Relaxed surfaces of BaRu2P2 (I4/mmm)

Miller indices refer to the conventional cell with roughly a = 4.0 Å, c = 12.1 Å. A slab's termination, or an adsorbate's site, needn't be the most stable one. Unless it was free, the lattice is the bulk crystal's, which may come from another functional.

A (001) slab (6 Ba, 12 P and 12 Ru atoms), relaxed in r2SCAN:
30
Lattice="5.7071 0 0 0 5.7071 0 0 0 34.1552" pbc="T T F"
Ba 0 0 8.258
P 2.854 0 9.796
P 0 2.854 9.796
Ru 1.435 1.435 10.956
Ru 4.272 1.435 10.956
Ru 1.435 4.272 10.956
Ru 4.272 4.272 10.956
P 0 0 12.077
P 2.854 2.854 12.086
Ba 2.854 0 14.017
Ba 0 2.854 14.011
P 0 0 15.947
P 2.854 2.854 15.949
Ru 1.425 1.427 17.078
Ru 4.283 1.427 17.078
Ru 1.425 4.28 17.078
Ru 4.283 4.28 17.078
P 2.854 0 18.207
P 0 2.854 18.209
Ba 0 0 20.144
Ba 2.854 2.854 20.138
P 2.854 0 22.069
P 0 2.854 22.078
Ru 1.435 1.418 23.199
Ru 4.272 1.418 23.199
Ru 1.435 4.289 23.199
Ru 4.272 4.289 23.199
P 0 0 24.359
P 2.854 2.854 24.359
Ba 0 2.854 25.897

A (112) slab (6 Ba, 12 P and 12 Ru atoms), relaxed in r2SCAN:
30
Lattice="5.7071 0 0 0 6.7511 0 0 0 30.3622" pbc="T T F"
P 0 3.753 8.04
Ba 2.854 5.608 8.463
Ru 1.473 2.26 8.835
Ru 4.234 2.26 8.835
P 0 0.614 9.49
P 2.854 2.674 10.592
Ru 1.423 0.96 11.291
Ru 4.284 0.96 11.291
Ba 0 4.347 11.296
P 2.854 6.106 12.107
P 0 1.374 13.059
Ba 2.854 3.128 13.883
Ru 1.431 6.504 13.887
Ru 4.276 6.504 13.887
P 0 4.887 14.704
P 2.854 0.172 15.658
Ba 0 1.931 16.479
Ru 1.422 5.306 16.475
Ru 4.285 5.306 16.475
P 2.854 3.685 17.303
P 0 5.705 18.255
Ba 2.854 0.712 19.066
Ru 1.43 4.099 19.071
Ru 4.277 4.099 19.071
P 0 2.385 19.771
P 2.854 4.445 20.872
Ru 1.38 2.8 21.528
Ru 4.327 2.8 21.528
Ba 0 6.202 21.899
P 2.854 1.307 22.323

A (103) slab (5 Ba, 10 P and 10 Ru atoms), relaxed in r2SCAN:
25
Lattice="4.0355 0 0 -2.0178 8.6068 0 0 0 28.7095" pbc="T T F"
Ru 2.018 2.233 8.038
P 2.018 0.013 8.573
P 0 3.048 8.626
Ba 2.018 5.891 8.718
Ru 0 0.838 9.39
Ru 0 7.964 10.79
P 0 5.732 11.396
Ba 2.018 2.933 11.452
P 0 0.159 11.593
Ru 2.018 6.52 12.195
Ru 0 5.099 13.625
P 0 2.89 14.294
Ba 2.018 0.092 14.355
P 2.018 5.901 14.415
Ru 2.018 3.691 15.084
Ru 0 2.271 16.514
P 0 0.025 17.116
P 2.018 3.058 17.313
Ba 0 5.858 17.257
Ru 2.018 0.827 17.919
Ru 2.018 7.953 19.319
Ba 0 2.9 19.992
P 2.018 0.171 20.137
P 2.018 5.743 20.083
Ru 0 6.557 20.672

A (101) slab (4 Ba, 8 P and 8 Ru atoms), relaxed in r2SCAN:
20
Lattice="4.0355 0 0 -2.0178 6.4425 0 0 0 29.9211" pbc="T T F"
P 2.018 1.302 7.932
Ru 0 2.248 8.343
Ba 2.018 5.25 9.107
Ru 2.018 1.66 10.191
P 0 2.747 10.559
P 0 6.382 11.729
Ru 0 1.009 12.087
Ba 2.018 3.928 13.036
Ru 2.018 0.37 14.003
P 0 1.447 14.353
P 0 5.118 15.568
Ru 2.018 6.196 15.918
Ba 2.018 2.638 16.885
Ru 0 5.556 17.834
P 0 0.184 18.192
P 0 3.819 19.362
Ru 2.018 4.906 19.73
Ba 2.018 1.315 20.814
Ru 0 4.317 21.578
P 2.018 5.264 21.99

A (307) slab (10 Ba, 20 P and 20 Ru atoms), relaxed in r2SCAN:
50
Lattice="4.0355 0 0 -2.0178 23.1606 0 0 0 26.239" pbc="T T F"
P 0 6.389 7.967
Ru 2.018 0.04 8.167
Ba 2.018 3.728 8.457
P 0 0.914 8.672
Ru 2.018 7.176 8.656
P 0 21.063 8.969
Ru 2.018 14.696 9.272
Ba 2.018 18.378 9.435
Ru 2.018 21.979 9.684
P 0 15.568 9.752
P 2.018 12.569 10.085
Ru 0 6.054 10.234
Ba 0 9.815 10.399
Ru 0 13.465 10.79
P 2.018 6.967 10.916
P 0 3.934 11.14
Ru 0 20.683 11.251
Ba 2.018 1.151 11.511
Ru 2.018 4.832 11.831
P 2.018 21.579 11.955
P 0 18.549 12.127
Ru 2.018 12.158 12.349
Ba 2.018 15.761 12.554
Ru 2.018 19.432 12.822
P 0 13.025 13.064
P 2.018 9.989 13.175
Ru 0 3.582 13.417
Ba 0 7.253 13.685
Ru 0 10.856 13.89
P 2.018 4.466 14.112
P 0 1.436 14.284
Ru 0 18.182 14.408
Ba 0 21.863 14.728
Ru 2.018 2.331 14.988
P 2.018 19.08 15.099
P 0 16.047 15.323
Ru 2.018 9.549 15.449
Ba 2.018 13.199 15.84
Ru 2.018 16.96 16.005
P 0 10.445 16.154
P 2.018 7.446 16.487
Ru 0 1.035 16.555
Ba 0 4.636 16.804
Ru 0 8.318 16.967
P 2.018 1.951 17.27
Ru 0 15.838 17.583
P 2.018 22.1 17.567
Ba 0 19.286 17.782
Ru 0 22.975 18.072
P 2.018 16.625 18.272

A (102) slab (7 Ba, 14 P and 14 Ru atoms), relaxed in r2SCAN:
35
Lattice="4.0355 0 0 0 14.6588 0 0 0 27.1497" pbc="T T F"
P 0 6.753 7.988
Ru 2.018 0.457 8.623
Ru 2.018 7.583 8.617
Ba 2.018 4.126 8.675
P 0 1.361 9.07
P 2.018 13.046 9.569
Ba 0 10.331 10.064
Ru 0 13.995 10.218
Ru 0 6.571 10.274
P 2.018 7.533 10.889
P 0 4.52 11.334
Ba 2.018 1.771 11.899
Ru 2.018 12.793 11.861
Ru 2.018 5.464 11.958
P 0 13.734 12.509
P 2.018 10.729 12.886
Ru 0 11.651 13.517
Ru 0 4.335 13.633
Ba 0 7.993 13.575
P 2.018 5.257 14.264
P 0 2.252 14.64
Ru 2.018 10.522 15.191
Ru 2.018 3.193 15.289
Ba 2.018 14.215 15.251
P 0 11.466 15.815
P 2.018 8.453 16.261
Ru 0 1.991 16.931
Ru 0 9.415 16.876
Ba 0 5.655 17.086
P 2.018 2.94 17.581
P 0 14.625 18.08
Ru 2.018 0.87 18.527
Ru 2.018 8.403 18.533
Ba 2.018 11.86 18.475
P 0 9.233 19.162

A (305) slab (9 Ba, 18 P and 18 Ru atoms), relaxed in r2SCAN:
45
Lattice="4.0355 0 0 -2.0178 20.9451 0 0 0 26.908" pbc="T T F"
P 0 7.079 7.984
Ru 2.018 7.956 8.547
Ba 2.018 4.518 8.867
P 2.018 13.465 9.079
Ru 2.018 0.876 9.181
P 0 1.809 9.531
Ru 0 14.321 9.649
Ba 0 10.802 9.795
Ru 0 7.076 10.278
P 0 19.845 10.302
P 2.018 8.085 10.816
Ru 2.018 20.836 10.867
Ba 2.018 17.165 10.998
Ru 2.018 13.421 11.364
P 0 5.116 11.496
P 0 14.428 11.92
Ru 2.018 6.113 12.037
Ba 2.018 2.436 12.303
P 2.018 11.451 12.558
Ru 0 19.782 12.6
Ru 0 12.438 13.106
P 2.018 20.746 13.178
Ba 0 8.78 13.454
P 0 17.759 13.73
Ru 0 5.121 13.802
Ru 2.018 18.723 14.308
P 2.018 6.108 14.35
Ba 2.018 15.124 14.605
Ru 2.018 11.447 14.871
P 0 3.131 14.988
P 0 12.444 15.413
Ru 2.018 4.138 15.544
Ba 2.018 0.394 15.91
Ru 0 17.669 16.041
P 2.018 9.475 16.092
Ru 0 10.484 16.63
P 2.018 18.66 16.606
Ba 0 6.758 17.113
Ru 0 3.239 17.259
P 0 15.751 17.377
Ru 2.018 16.683 17.727
P 2.018 4.094 17.829
Ba 2.018 13.042 18.041
Ru 2.018 9.604 18.361
P 0 10.48 18.924

A (215) slab (8 Ba, 16 P and 16 Ru atoms), relaxed in r2SCAN:
40
Lattice="8.8402 0 0 -4.2346 7.76 0 0 0 26.806" pbc="T T F"
Ru 5.411 5.225 8.1
P -1.362 6.031 8.054
Ba -0.587 2.785 8.292
P 4.17 7.028 8.723
Ru 1.726 0.044 8.853
P 4.713 3.451 9.288
Ru 2.621 2.571 9.507
Ba 0.971 7.73 9.674
Ru 3.533 5.258 10.137
P 1.412 4.396 10.215
Ru 8.66 0.112 10.866
P 2.032 0.877 10.925
Ba -1.871 5.279 11.244
P 7.439 1.9 11.641
Ru 0.766 2.7 11.626
Ru 1.67 5.305 12.321
P 3.829 6.13 12.253
Ba 4.241 2.733 12.644
Ru 6.806 0.162 13.03
P 0.425 7.085 13.073
P 1.047 3.584 13.733
Ru -1.1 2.747 13.776
Ba 1.465 0.176 14.162
Ru -0.198 5.365 14.485
P -2.357 4.54 14.553
Ru 4.94 0.21 15.18
P 7.107 1.009 15.165
Ba 3.342 5.39 15.562
P 3.674 2.033 15.881
Ru 5.886 2.797 15.94
P 0.059 6.273 16.591
Ru -2.061 5.411 16.669
Ba 0.5 2.94 17.132
Ru 3.085 0.339 17.299
P -3.242 7.218 17.518
Ru 3.98 2.866 17.953
P 6.142 3.642 18.083
Ba 6.293 0.125 18.514
Ru 4.9 5.444 18.706
P 2.834 4.639 18.752
